Relaxed point defects in Ba2HfSe4 (P42/ncm)

Each is one defect in a periodic cell, named by the atoms that it adds and removes. Nearby atoms may have rearranged, and its site needn't be the most stable one. Unless it was free, the lattice is the bulk crystal's, which may come from another functional.

One Se vacancy (Ba16Hf8Se31, charge +2), loosely relaxed in r2SCAN:
55
Lattice="7.3516 7.3516 0 -7.3516 7.3516 0 0 0 16.2632" pbc="T T T"
Hf -3.655 11.045 0.03
Hf 3.668 11.027 0.047
Se -1.838 5.516 0.114
Se -1.768 1.807 0.184
Se -5.544 5.59 0.24
Se -1.776 12.924 0.462
Ba 0.09 3.888 2.299
Ba -3.443 7.45 2.298
Ba 3.432 7.455 2.302
Ba 0.083 10.777 2.305
Se 0.04 7.396 2.655
Se -3.827 10.852 2.652
Se 3.537 10.879 2.664
Se 3.929 7.192 5.439
Se -0.14 11.282 5.444
Se -0.163 3.754 5.458
Se -3.613 7.178 5.46
Ba -3.601 3.766 5.849
Ba 3.772 3.781 5.838
Ba -0.131 7.212 5.883
Ba -0.078 14.612 5.965
Se 1.831 9.179 7.819
Se 1.844 1.845 7.89
Se -1.849 1.849 8.131
Hf 0.003 3.677 8.141
Se 1.851 5.5 8.099
Hf -3.675 7.355 8.144
Hf 3.668 7.355 8.115
Se -1.853 9.203 8.063
Hf 0.004 11.015 8.122
Se -5.504 5.503 8.178
Se -1.843 5.509 8.359
Se -1.821 12.878 8.384
Ba 0.119 0.135 10.316
Ba 0.079 7.435 10.354
Ba 3.585 10.922 10.429
Ba -3.742 10.955 10.433
Se 0.166 3.533 10.8
Se -3.814 7.533 10.802
Se 3.486 7.509 10.768
Se 0.153 10.815 10.772
Se -0.242 14.452 13.463
Se -0.12 7.207 13.555
Se -3.603 3.772 13.677
Se 3.827 3.844 13.675
Ba 3.63 7.312 13.942
Ba -0.041 11.012 13.941
Ba -0.054 3.77 13.979
Ba -3.577 7.281 13.975
Hf 7.321 7.32 15.886
Se 1.824 9.192 16.087
Se 1.787 1.804 16.196
Hf 0 7.348 16.155
Se -1.812 9.204 16.207
Se 1.865 5.547 16.26

One Ba vacancy (Ba15Hf8Se32, charge -2), loosely relaxed in r2SCAN:
55
Lattice="7.3516 7.3516 0 -7.3516 7.3516 0 0 0 16.2632" pbc="T T T"
Se 1.827 5.497 0.035
Hf -0.002 7.348 0.009
Se 1.839 12.851 0.015
Hf 0.009 0.01 0.071
Se -1.845 5.512 0.326
Se 5.503 5.513 0.287
Ba 0.08 3.531 2.34
Ba -3.803 7.449 2.329
Ba 3.591 7.449 2.31
Ba 0.081 10.943 2.308
Se 0.182 0.193 2.649
Se 0.194 7.583 2.625
Se -3.854 10.821 2.654
Se 3.487 10.811 2.664
Se -0.133 4.056 5.481
Se 3.48 7.133 5.465
Se -3.31 7.201 5.477
Se -0.197 10.86 5.468
Ba -3.559 3.801 5.869
Ba 3.751 3.757 5.876
Ba 0.028 7.383 5.904
Se -5.482 9.214 7.837
Se 1.874 9.238 8.045
Se 5.513 9.177 7.973
Se 1.835 12.866 8.026
Hf 0.002 3.669 8.073
Hf -3.683 7.356 8.064
Hf 3.695 7.356 8.062
Hf -0.002 11.063 8.067
Se 1.807 5.534 8.346
Se 5.451 5.465 8.287
Se -1.818 9.169 8.286
Se -1.824 5.526 8.487
Ba 0.036 0.036 10.304
Ba 0.128 7.506 10.436
Ba -3.807 10.888 10.388
Ba 3.627 10.96 10.389
Se 0.097 3.378 10.791
Se -3.939 7.47 10.794
Se 3.616 7.535 10.8
Se 0.163 10.964 10.804
Se -3.477 3.888 13.612
Se 3.849 3.885 13.594
Se -0.2 7.122 13.611
Se -0.164 14.515 13.608
Ba -0.092 3.741 13.933
Ba -3.619 7.231 13.934
Ba 3.813 7.245 13.946
Ba -0.095 11.175 13.955
Se -5.498 9.187 15.925
Se 1.845 9.182 15.922
Se -1.84 1.843 16.219
Se -1.843 9.187 16.213
Hf -3.679 11.022 16.252
Hf 3.675 11.024 16.255

One Hf vacancy (Ba16Hf7Se32, charge -4), loosely relaxed in r2SCAN:
55
Lattice="7.3516 7.3516 0 -7.3516 7.3516 0 0 0 16.2632" pbc="T T T"
Se 1.834 5.521 0.032
Hf -3.674 11.027 -0.001
Se 1.837 12.846 0.024
Se -1.842 12.848 0.159
Se -1.842 5.533 0.485
Ba 0.078 3.311 2.19
Ba -4.09 7.438 2.196
Ba 3.851 7.414 2.2
Ba 0.053 11.127 2.199
Se 0.341 7.702 2.641
Se 3.424 10.759 2.707
Se -3.79 10.877 2.728
Se 0.057 0.096 2.961
Se -0.206 3.971 5.467
Se -3.42 7.124 5.465
Se 3.821 7.118 5.517
Se -0.198 11.192 5.515
Ba -0.02 7.317 5.738
Ba -3.586 3.785 5.795
Ba 3.795 3.798 5.82
Ba -0.148 14.535 5.954
Se 1.862 1.868 7.752
Se 1.859 9.203 7.797
Se -1.858 1.861 8.089
Hf -0.004 3.703 8.088
Hf -3.658 7.351 8.092
Se -1.82 9.169 8.09
Se 1.82 5.533 8.168
Hf 3.658 7.352 8.168
Hf 0.005 11 8.17
Se 1.859 12.843 8.171
Se -1.859 5.5 8.463
Se -1.862 12.835 8.507
Ba 0.149 0.169 10.305
Ba -3.792 10.906 10.441
Ba 0.021 7.386 10.522
Ba 3.584 10.917 10.464
Se 0.2 3.513 10.743
Se -3.82 7.586 10.742
Se 3.42 7.578 10.796
Se 0.206 10.732 10.793
Se -0.058 14.613 13.299
Se 3.791 3.824 13.532
Se -3.425 3.945 13.553
Se -0.338 6.998 13.621
Ba -0.051 3.57 14.059
Ba -3.85 7.291 14.06
Ba 4.088 7.265 14.067
Ba -0.08 11.399 14.068
Se 1.839 9.173 15.775
Se 1.844 1.857 16.103
Se -1.837 1.859 16.235
Se -1.833 9.181 16.226
Hf -3.676 3.676 16.26
Hf 0 7.349 16.261

One Hf vacancy (Ba16Hf7Se32, charge -3, atomic moments summing to 0.7 μB), relaxed in r2SCAN:
55
Lattice="7.3516 7.3516 0 -7.3516 7.3516 0 0 0 16.2632" pbc="T T T"
Hf 3.676 3.675 -0.001
Se -5.511 5.518 0.038
Se 1.83 5.507 0.024
Se 5.508 5.52 0.189
Se -1.838 5.52 0.456
Ba 0.067 3.308 2.201
Ba -4.036 7.441 2.213
Ba 3.796 7.421 2.221
Ba 0.067 11.099 2.219
Se 0.324 7.688 2.631
Se 3.448 10.752 2.69
Se -3.823 10.852 2.703
Se -7.289 7.402 2.905
Se -0.197 3.946 5.455
Se -3.437 7.136 5.459
Se 3.826 7.127 5.506
Se -0.192 11.187 5.506
Ba -3.584 3.784 5.814
Ba 3.789 3.79 5.828
Ba -0.024 7.312 5.751
Ba -0.14 14.533 5.932
Se 1.855 1.86 7.769
Se 1.856 9.202 7.82
Se -1.846 1.848 8.091
Hf -0.005 3.7 8.085
Hf -3.66 7.352 8.093
Se -1.817 9.168 8.097
Se -5.505 5.504 8.169
Se 1.817 5.535 8.162
Hf 3.661 7.351 8.167
Hf 0.005 11.003 8.174
Se -1.856 5.501 8.44
Se -1.855 12.844 8.49
Ba 0.141 0.171 10.328
Ba -3.788 10.914 10.432
Ba 3.584 10.918 10.446
Ba 0.024 7.39 10.509
Se 0.193 3.517 10.753
Se -3.824 7.578 10.753
Se 3.437 7.566 10.801
Se 0.197 10.756 10.804
Se 7.288 7.304 13.355
Se 3.824 3.852 13.557
Se -3.448 3.953 13.57
Se -0.323 7.013 13.628
Ba -0.066 3.601 14.04
Ba -3.795 7.284 14.04
Ba 4.035 7.263 14.047
Ba -0.066 11.398 14.057
Se 1.836 9.185 15.804
Se -5.508 9.183 16.072
Se -1.829 9.196 16.235
Se 5.511 9.186 16.222
Hf -3.676 3.676 16.261
Hf 0 7.35 16.26

One interstitial Se atom (Ba16Hf8Se33, charge -2), relaxed in r2SCAN:
57
Lattice="7.3516 7.3516 0 -7.3516 7.3516 0 0 0 16.2632" pbc="T T T"
Hf 3.648 3.704 0.009
Hf -7.337 7.349 0.015
Hf 0.025 7.32 0.008
Hf 3.657 11.029 0.009
Se 1.831 12.863 0.117
Se -1.902 5.548 0.233
Se -1.837 9.189 0.17
Se -1.78 12.835 0.231
Ba -0.066 3.675 2.234
Ba 3.742 7.357 2.238
Ba -3.855 7.578 2.381
Ba 0.176 10.791 2.383
Se 3.15 3.935 2.523
Se 0.526 7.098 2.523
Se 3.617 10.731 2.646
Se 0.06 0.305 2.651
Se -1.846 9.191 4.076
Se -0.279 3.744 5.472
Se 3.952 7.29 5.473
Se -3.937 6.802 5.605
Se 0.259 11.566 5.605
Ba -0.229 7.162 5.749
Ba -3.45 11.224 5.75
Ba -0.003 0.062 5.883
Ba 3.678 10.953 5.877
Se 1.87 1.898 7.89
Se 1.81 9.135 7.902
Se -1.838 9.192 7.926
Hf 0.008 3.693 8.109
Se 1.836 5.521 8.06
Hf -3.704 7.316 8.117
Hf 3.673 7.338 8.115
Hf 0.029 11.06 8.119
Se -1.836 1.841 8.259
Se -1.877 5.482 8.403
Se -1.806 12.894 8.402
Se -5.519 5.522 8.65
Ba -0.033 7.417 10.406
Ba -3.652 10.964 10.404
Ba 0.141 0.215 10.463
Ba 3.529 10.821 10.46
Se 0.214 3.596 10.794
Se 3.463 7.435 10.796
Se -3.725 7.697 10.81
Se 0.045 10.686 10.809
Se -3.607 3.917 13.595
Se -0.329 7.297 13.58
Se -3.344 11.086 13.58
Se -0.072 14.47 13.598
Ba -0.198 3.827 13.926
Ba 3.87 7.195 13.929
Ba -3.616 7.364 13.982
Ba -0.058 11.014 13.984
Se 1.832 5.508 15.789
Se 1.816 1.87 15.989
Se 1.864 9.151 15.986
Se -1.839 1.84 16.082

One interstitial Se atom (Ba16Hf8Se33, charge -1, atomic moments summing to 0.6 μB), relaxed in r2SCAN:
57
Lattice="7.3516 7.3516 0 -7.3516 7.3516 0 0 0 16.2632" pbc="T T T"
Hf 3.638 3.692 0.039
Se -5.509 5.557 0.009
Se -1.845 9.228 0.138
Se -1.825 12.853 0.238
Se -1.882 5.578 0.25
Ba -0.058 3.649 2.262
Ba 3.715 7.41 2.267
Ba -3.902 7.507 2.339
Ba 0.214 11.048 2.349
Se 0.043 0.218 2.634
Se 3.215 3.767 2.613
Se 0.417 7.264 2.595
Se 3.591 10.81 2.634
Se -1.553 8.955 3.849
Se -0.292 3.72 5.483
Se 3.912 7.219 5.48
Se -3.943 6.901 5.572
Se 0.16 11.579 5.587
Ba -3.346 11.127 5.748
Ba -0.017 0.076 5.874
Ba -0.1 7.063 5.852
Ba 3.664 11.012 5.879
Se 1.881 1.886 7.907
Se -1.797 9.144 7.898
Se 1.817 9.129 7.875
Hf -0.004 3.656 8.138
Se 1.866 5.453 8.071
Hf -3.7 7.32 8.111
Hf 3.67 7.308 8.126
Hf 0.03 11.049 8.127
Se 5.514 9.155 8.242
Se -1.867 5.472 8.385
Se -1.811 12.869 8.42
Se 1.861 12.839 8.589
Ba 0.144 0.177 10.449
Ba -0.015 7.409 10.388
Ba -3.682 10.96 10.413
Ba 3.559 10.809 10.456
Se 0.181 3.574 10.805
Se 3.425 7.432 10.799
Se -3.717 7.686 10.799
Se 0.032 10.688 10.806
Se -3.522 3.93 13.583
Se -0.259 7.271 13.587
Se -3.498 11.149 13.611
Se -0.157 14.48 13.582
Ba -0.102 3.851 13.959
Ba 3.782 7.224 13.954
Ba -3.608 7.358 13.967
Ba -0.133 11.071 13.967
Se 1.794 1.871 15.993
Se 1.833 9.228 15.98
Se -1.847 1.863 16.115
Se 1.834 5.566 16.083
Hf -3.68 3.71 16.23
Hf -0.002 7.385 16.222
Hf 7.331 7.36 16.234

One interstitial Ba atom (Ba17Hf8Se32, charge +2), relaxed in r2SCAN:
57
Lattice="7.3516 7.3516 0 -7.3516 7.3516 0 0 0 16.2632" pbc="T T T"
Se 1.918 5.536 0.043
Se -1.776 5.553 0.036
Hf -7.279 7.38 0.005
Se -1.747 12.88 0.054
Se -5.445 5.548 0.591
Ba -3.227 7.735 2.095
Ba -0.25 10.667 2.086
Ba 0.074 3.684 2.272
Ba 3.729 7.425 2.268
Se 0.08 7.449 2.545
Se -3.58 10.965 2.555
Se -0.132 0.339 2.706
Se 3.907 10.775 2.699
Ba -5.457 5.566 3.97
Se -3.228 7.351 5.307
Se -0.292 11.074 5.302
Se 0.066 3.782 5.491
Se 3.734 7.332 5.489
Ba 3.714 3.809 5.771
Ba 0.111 7.301 5.77
Ba -3.172 3.491 5.918
Ba 6.966 7.632 5.923
Se -5.454 5.56 7.537
Se -5.444 9.187 7.866
Se 1.904 9.278 7.884
Hf -3.591 7.364 7.994
Hf 0.048 11.097 7.991
Se -1.772 9.231 8.068
Hf 0.116 3.702 8.228
Se 1.9 5.555 8.201
Hf 3.689 7.403 8.232
Se -1.776 1.88 8.298
Se -1.76 5.521 8.281
Se 5.561 5.585 8.263
Ba 0.115 7.544 10.335
Ba -3.655 10.913 10.341
Ba -7.149 7.362 10.411
Ba 3.601 11.094 10.413
Se -3.768 7.359 10.651
Se 0.217 11.105 10.653
Se 0.264 3.458 10.808
Se 3.56 7.63 10.814
Se 3.716 3.856 13.499
Se 0.119 7.184 13.482
Se -3.784 3.977 13.632
Se -7.127 7.159 13.639
Ba 0.127 3.763 13.946
Ba -3.655 7.296 13.867
Ba 0.113 11.181 13.874
Ba 3.725 7.283 13.951
Se -1.755 9.214 15.894
Se -1.771 1.872 16.028
Hf 0.102 7.345 16.076
Se -5.417 9.194 16.147
Se 1.895 9.235 16.11
Hf -3.622 11.077 16.119
Hf -3.617 3.721 16.244

One interstitial Hf atom (Ba16Hf9Se32, charge +4), relaxed in r2SCAN:
57
Lattice="7.3516 7.3516 0 -7.3516 7.3516 0 0 0 16.2632" pbc="T T T"
Se 1.813 12.864 0.047
Se -1.841 5.514 0.113
Se 1.86 5.508 0.061
Se -5.512 9.189 0.099
Se 5.511 5.517 0.705
Ba 3.312 7.749 2.114
Ba 0.355 10.627 2.107
Ba -0.056 3.686 2.314
Ba -3.626 7.342 2.313
Se 0.045 7.4 2.609
Se 3.621 10.976 2.61
Se 7.284 7.367 2.796
Se -3.575 10.988 2.794
Hf -1.83 12.861 3.564
Se 4.135 6.84 5.163
Se -0.448 11.531 5.173
Se -0.005 3.698 5.51
Se -3.67 7.33 5.511
Ba -3.493 3.886 5.809
Ba -0.187 7.142 5.81
Ba 3.5 3.507 5.987
Ba -7.174 7.52 5.987
Se 1.838 9.189 7.498
Se -1.797 9.189 8.033
Se 5.47 9.189 8.028
Se 1.835 5.545 8.093
Se 1.838 12.835 8.094
Se 1.837 1.838 8.228
Hf -0.01 3.678 8.203
Se -1.839 5.513 8.243
Hf -3.668 7.346 8.203
Se 5.511 5.513 8.339
Hf 3.654 7.372 8.295
Hf 0.017 11.009 8.287
Ba 0.058 0.071 10.445
Ba -3.659 3.682 10.383
Ba -0.021 7.346 10.384
Ba -3.736 10.952 10.446
Se 0.031 3.608 10.817
Se -3.711 7.419 10.819
Se 3.449 7.606 10.774
Se 0.225 10.777 10.77
Se -3.575 3.834 13.549
Se -0.092 7.173 13.549
Se 3.892 3.902 13.676
Se -0.212 14.489 13.677
Ba -0.008 11.081 13.947
Ba -0.068 3.739 14.005
Ba -3.606 7.276 14.003
Ba 3.687 7.299 13.954
Se 1.837 9.188 15.913
Hf -3.655 3.713 16.127
Hf -0.02 7.311 16.124
Hf 7.336 7.342 16.23
Se -1.822 9.197 16.222
Se 5.502 9.181 16.243
Hf -3.658 11.034 16.228

Se in place of one Ba atom (Ba15Hf8Se33, charge +2), loosely relaxed in r2SCAN:
56
Lattice="7.3516 7.3516 0 -7.3516 7.3516 0 0 0 16.2632" pbc="T T T"
Se -1.784 1.785 0.032
Hf -3.674 3.686 0.012
Hf -3.712 10.985 0.005
Se 1.822 5.494 0.103
Hf 0.005 7.354 0.085
Se -1.83 12.862 0.144
Se 1.787 12.913 0.103
Se -1.814 5.504 0.295
Ba 3.621 7.427 2.241
Ba 0.05 10.981 2.246
Ba 0.048 3.572 2.336
Ba -3.674 7.412 2.328
Se -3.775 10.867 2.641
Se 0.176 7.603 2.714
Se 3.558 10.875 2.668
Se 7.112 7.16 3.245
Se -0.025 3.931 5.467
Se 6.597 6.636 5.457
Se 4.219 6.958 5.506
Se -3.441 7.301 5.466
Se -0.379 11.616 5.505
Ba 3.581 3.587 5.827
Ba -3.424 3.94 5.843
Ba -0.179 7.171 5.88
Se 1.87 9.228 7.457
Se 1.863 1.865 7.924
Se -1.76 9.266 8.04
Se -1.845 1.923 8.072
Hf 0.044 3.705 8.097
Se -5.417 5.505 8.146
Se 1.913 5.586 8.099
Hf -3.646 7.402 8.09
Se -1.786 5.567 8.335
Hf 3.722 7.438 8.335
Hf 0.079 11.083 8.327
Se 5.533 5.54 8.61
Ba 0.213 0.222 10.18
Ba -3.585 3.755 10.449
Ba 0.017 7.38 10.427
Ba -3.797 10.895 10.399
Se 0.153 3.634 10.777
Se -3.692 7.525 10.777
Se 3.386 7.756 10.817
Se 0.366 10.719 10.811
Se -0.222 14.436 13.322
Se 3.704 3.753 13.636
Se -3.504 3.875 13.677
Se -0.073 7.232 13.65
Ba -0.036 3.845 13.98
Ba 3.565 7.233 13.976
Ba -3.498 7.29 13.974
Ba -0.069 10.934 13.972
Hf -0.064 14.63 15.746
Se 1.857 9.188 16.071
Se -5.594 9.097 16.195
Se -1.844 9.175 16.261

Se in place of one Ba atom (Ba15Hf8Se33, charge -2), loosely relaxed in r2SCAN:
56
Lattice="7.3516 7.3516 0 -7.3516 7.3516 0 0 0 16.2632" pbc="T T T"
Hf -0.007 0.03 0.027
Hf 3.644 3.697 0.038
Se 1.807 5.546 0.138
Hf 0.013 7.421 0.054
Se -1.83 5.58 0.311
Se 5.459 5.559 0.299
Ba 0.159 11.071 2.231
Ba 0.05 3.513 2.34
Ba 3.58 7.54 2.31
Ba -3.818 7.432 2.358
Se 0.175 0.193 2.605
Se 0.148 7.692 2.651
Se -3.919 10.769 2.656
Se 3.558 10.915 2.661
Se -0.74 10.572 5.299
Se 3.38 7.178 5.449
Se -0.026 4.01 5.505
Se -3.426 7.182 5.528
Se 0.771 12.382 5.547
Ba 3.392 3.83 5.888
Ba -3.435 3.857 5.907
Ba -0.014 7.258 5.941
Hf 0.054 11.235 7.84
Se -1.845 1.849 7.949
Se 1.822 9.325 7.923
Se 1.832 1.852 7.98
Hf 3.664 7.404 8.039
Se 5.433 5.545 8.12
Hf 0.009 3.668 8.188
Hf -3.632 7.437 8.167
Se -1.809 9.274 8.166
Se 1.791 5.573 8.423
Se -1.777 5.571 8.465
Se -5.362 5.539 8.589
Ba 7.308 7.388 10.342
Ba 0.005 7.675 10.424
Ba 3.769 10.898 10.42
Ba -3.617 11.006 10.402
Se -0.042 11.034 10.733
Se 0.002 3.371 10.828
Se 3.617 7.581 10.765
Se -3.638 7.691 10.879
Se -3.425 3.913 13.603
Se 3.753 3.981 13.623
Se -0.08 7.203 13.626
Se 7.1 7.178 13.595
Ba 3.735 7.3 13.948
Ba -0.171 11.213 13.901
Ba -0.018 3.817 13.964
Ba -3.52 7.28 13.968
Se -5.499 9.19 15.899
Se 1.858 9.255 15.97
Se -1.831 1.892 16.221
Hf -3.644 3.733 16.234
Se -5.511 5.537 16.186
Se -1.83 9.26 16.181

Se in place of one Ba atom (Ba15Hf8Se33, charge -4), relaxed in r2SCAN:
56
Lattice="7.3516 7.3516 0 -7.3516 7.3516 0 0 0 16.2632" pbc="T T T"
Se 1.822 5.498 0.02
Hf -7.321 7.374 0.039
Hf -3.663 11.038 -0.002
Se 1.84 12.848 0.003
Se -1.838 5.528 0.307
Se 5.505 5.546 0.327
Ba 0.119 3.55 2.346
Ba -3.749 7.455 2.34
Ba 3.559 7.469 2.274
Ba 0.051 10.954 2.298
Se -7.084 7.587 2.605
Se 0.175 7.614 2.578
Se -3.86 10.774 2.62
Se 3.466 10.829 2.642
Se 3.401 6.975 5.317
Se -0.365 10.77 5.349
Se -0.053 4.083 5.445
Se -3.263 7.295 5.451
Ba -3.501 3.861 5.87
Ba -3.679 10.994 5.929
Ba 0.079 7.424 5.963
Se 6.623 6.626 6.98
Hf 4.137 7.201 7.801
Se 1.93 9.311 7.847
Se 1.815 1.823 7.91
Hf -0.117 11.433 7.863
Se -1.922 2.12 8.017
Se -5.226 5.437 8.03
Hf 0.061 3.773 8.08
Hf -3.582 7.417 8.089
Se 1.836 5.64 8.314
Se -1.728 9.189 8.307
Se -1.678 5.674 8.531
Se -2.43 12.255 8.797
Ba 7.311 7.338 10.174
Ba 0.421 7.752 10.292
Ba 3.652 11.009 10.299
Ba 3.185 3.192 10.601
Se 3.802 7.679 10.726
Se 0.326 11.131 10.745
Se -0.018 3.361 10.835
Se -4.003 7.336 10.837
Se -3.46 3.868 13.611
Se 3.895 3.979 13.624
Se -0.163 7.136 13.56
Se -0.161 14.532 13.613
Ba 3.869 7.309 13.83
Ba -0.059 11.222 13.845
Ba -0.116 3.769 13.927
Ba -3.586 7.179 13.926
Se -5.471 9.189 15.847
Se 1.868 9.184 15.871
Se -1.818 9.213 16.132
Hf -3.671 3.674 16.238
Hf 0.015 7.368 16.229
Se -1.811 1.866 16.255

Se in place of one Ba atom (Ba15Hf8Se33, charge +1, atomic moments summing to 0.7 μB), loosely relaxed in r2SCAN:
56
Lattice="7.3516 7.3516 0 -7.3516 7.3516 0 0 0 16.2632" pbc="T T T"
Se -1.836 9.185 0.037
Hf -3.719 10.98 0.048
Se 1.814 12.858 0.004
Se 1.835 5.507 0.077
Hf 0.019 7.37 0.078
Se -1.819 5.541 0.322
Se 5.474 5.48 0.292
Ba 0.04 3.596 2.327
Ba -3.77 7.396 2.331
Ba 3.61 7.491 2.259
Ba 0.114 10.944 2.268
Se 0.172 0.21 2.658
Se 0.254 7.603 2.717
Se -3.893 10.786 2.659
Se 3.539 10.891 2.679
Se 6.412 6.425 4.955
Se -0.047 3.95 5.483
Se 4.095 6.928 5.482
Se -3.398 7.289 5.482
Se -0.405 11.46 5.486
Ba 3.568 3.57 5.834
Ba -3.436 3.918 5.862
Ba -0.138 7.201 5.878
Se 1.875 9.222 7.52
Se -5.501 9.19 7.982
Se -1.833 1.896 8.082
Hf 0.044 3.69 8.101
Se -5.439 5.506 8.133
Se 1.908 5.578 8.134
Hf -3.65 7.388 8.098
Se -1.765 9.25 8.089
Se -1.775 5.565 8.335
Hf 3.738 7.423 8.355
Hf 0.068 11.09 8.354
Se -1.816 12.884 8.654
Ba -7.157 7.54 10.33
Ba -3.592 3.745 10.437
Ba 0.021 7.385 10.442
Ba -3.804 10.885 10.415
Se 0.154 3.629 10.795
Se -3.698 7.51 10.796
Se 3.387 7.739 10.837
Se 0.372 10.728 10.836
Se -0.248 14.445 13.535
Se 3.766 3.767 13.643
Se -3.456 3.93 13.637
Se -0.114 7.218 13.661
Ba -0.058 3.825 13.993
Ba 3.669 7.216 13.995
Ba -3.533 7.295 13.989
Ba -0.102 11.035 13.991
Se 1.863 9.209 16.019
Se 1.772 1.778 16.078
Hf -0.066 14.636 16.108
Hf -3.652 3.702 16.244
Se 5.504 9.177 16.21

Se in place of one Ba atom (Ba15Hf8Se33, charge -1, atomic moments summing to 0.6 μB), loosely relaxed in r2SCAN:
56
Lattice="7.3516 7.3516 0 -7.3516 7.3516 0 0 0 16.2632" pbc="T T T"
Hf 0.001 0.032 0.025
Hf 3.648 3.702 0.028
Se 1.823 5.556 0.108
Hf 0.019 7.42 0.069
Se 5.49 5.541 0.278
Se -1.829 5.586 0.291
Ba 0.173 11.065 2.241
Ba 0.049 3.526 2.306
Ba 3.617 7.526 2.282
Ba -3.809 7.465 2.362
Se 0.171 0.204 2.599
Se 3.435 3.445 2.648
Se 3.59 10.918 2.65
Se 0.159 7.667 2.664
Se -0.719 10.548 5.335
Se 3.4 7.162 5.422
Se -0.026 4.003 5.486
Se -3.407 7.35 5.614
Se 0.774 12.375 5.575
Ba -3.42 3.843 5.862
Ba 3.373 3.812 5.85
Ba 0.04 7.252 5.922
Se -1.806 1.811 7.898
Se 1.879 9.358 7.916
Hf 0.052 11.227 7.88
Hf 3.661 7.398 7.985
Se 1.86 1.905 8.064
Hf -0.018 3.682 8.144
Se 5.389 5.496 8.112
Hf -3.686 7.426 8.245
Se -1.737 9.251 8.272
Se -1.866 5.522 8.395
Se 1.752 5.601 8.363
Se -5.471 5.591 8.744
Ba 3.635 3.73 10.417
Ba 7.131 7.47 10.357
Ba 3.79 10.843 10.402
Ba 0.041 7.487 10.46
Se 3.634 7.535 10.749
Se -0.118 10.914 10.667
Se -0.031 3.464 10.817
Se -3.486 7.736 10.864
Se -3.473 3.928 13.576
Se 3.779 3.951 13.614
Se -0.072 7.24 13.638
Se -0.206 14.491 13.574
Ba -0.151 11.172 13.91
Ba -0.041 3.841 13.974
Ba -3.525 7.297 13.983
Ba 3.75 7.284 13.959
Se 1.849 1.852 15.897
Se 1.858 9.261 15.994
Se -1.827 1.89 16.17
Hf -3.644 3.735 16.217
Se -5.498 5.545 16.214
Se -1.829 9.256 16.215

Se in place of one Ba atom (Ba15Hf8Se33, charge -3, atomic moments summing to 0.7 μB), relaxed in r2SCAN:
56
Lattice="7.3516 7.3516 0 -7.3516 7.3516 0 0 0 16.2632" pbc="T T T"
Se -1.804 1.868 0.003
Se 1.827 5.506 0.008
Se 1.842 12.847 0.011
Hf -7.316 7.379 0.084
Se -1.844 5.523 0.262
Se 5.512 5.551 0.331
Ba 0.116 3.58 2.32
Ba -3.721 7.463 2.307
Ba 3.548 7.456 2.296
Ba 0.056 10.936 2.291
Se -7.057 7.61 2.631
Se 0.136 7.584 2.588
Se -3.845 10.786 2.564
Se 3.479 10.83 2.634
Se -0.015 4.105 5.444
Se 3.407 7.015 5.372
Se -0.297 10.831 5.385
Se -3.267 7.339 5.452
Ba 3.537 3.55 5.755
Ba -3.504 3.914 5.82
Ba 0.07 7.423 5.951
Se 6.534 6.661 7.32
Se 1.803 1.814 7.918
Se -1.956 2.161 7.945
Hf 3.997 7.287 7.896
Se 1.906 9.261 7.935
Hf -0.013 11.262 7.918
Se -5.22 5.405 8.043
Hf 0.044 3.772 8.09
Hf -3.613 7.419 8.091
Se -2.456 12.167 8.306
Se 1.82 5.63 8.377
Se -1.723 9.151 8.357
Se -1.698 5.667 8.499
Ba -7.289 7.383 10.339
Ba 3.672 10.994 10.311
Ba 0.326 7.663 10.353
Ba 3.319 3.341 10.515
Se 3.888 7.569 10.69
Se 0.227 11.181 10.729
Se 0.024 3.37 10.82
Se -3.956 7.408 10.836
Se -3.489 3.823 13.594
Se 3.904 4.006 13.589
Se -0.151 7.132 13.564
Se -0.15 14.54 13.638
Ba -0.111 3.754 13.932
Ba -3.588 7.166 13.931
Ba 3.883 7.326 13.859
Ba -0.05 11.233 13.874
Se -5.461 9.186 15.841
Se 1.864 9.177 15.905
Se -1.806 9.222 16.108
Hf 3.693 3.694 16.203
Hf 0.011 7.362 16.229
Hf 3.677 11.017 16.242

Se in place of one Hf atom (Ba16Hf7Se33, charge -2), loosely relaxed in r2SCAN:
56
Lattice="7.3516 7.3516 0 -7.3516 7.3516 0 0 0 16.2632" pbc="T T T"
Se -1.62 2.011 0.054
Se -1.822 12.847 0.061
Hf 3.497 11 0.156
Se 1.783 12.824 0.226
Se -1.975 5.518 0.301
Se 6.59 7.586 1.509
Ba 0.191 3.876 2.221
Ba 3.363 7.231 2.214
Ba -3.635 7.629 2.177
Ba -0.032 10.808 2.164
Se 3.669 3.72 2.627
Se 0.019 7.459 2.585
Se 3.37 10.528 2.727
Se 0.759 0.902 3.295
Se -3.42 7.128 5.448
Se -0.207 4.063 5.454
Se 3.797 7.086 5.471
Se -0.205 11.145 5.456
Ba -3.596 3.763 5.802
Ba 3.754 3.754 5.792
Ba -0.07 7.33 5.792
Ba -0.226 14.437 6.008
Se -5.537 9.164 7.71
Se 1.842 9.173 7.82
Hf -0.011 3.685 8.031
Se 5.482 9.19 8.024
Hf -3.676 7.32 8.078
Se -1.849 9.165 8.107
Se 1.849 12.807 8.121
Se 1.835 5.497 8.18
Hf 3.654 7.329 8.153
Hf 0.001 10.975 8.166
Se -1.871 5.481 8.445
Se -1.875 12.8 8.472
Ba -7.218 7.475 10.294
Ba 0.052 7.392 10.427
Ba -3.812 10.855 10.385
Ba 3.641 10.912 10.492
Se 0.161 3.467 10.692
Se -3.851 7.524 10.738
Se 3.483 7.578 10.776
Se 0.23 10.759 10.789
Se -7.286 7.286 13.339
Se 3.805 3.951 13.473
Se -0.455 6.893 13.499
Se -3.401 3.64 13.71
Ba 0.14 3.463 13.911
Ba -3.902 7.153 14.049
Ba 4.182 7.39 13.989
Ba -0.006 11.399 14.019
Se 1.839 9.049 15.862
Hf -0.13 7.262 16.016
Se -1.776 9.246 16.033
Hf 3.64 3.687 16.108
Se 1.784 5.513 16.113
Se -5.4 9.184 16.129
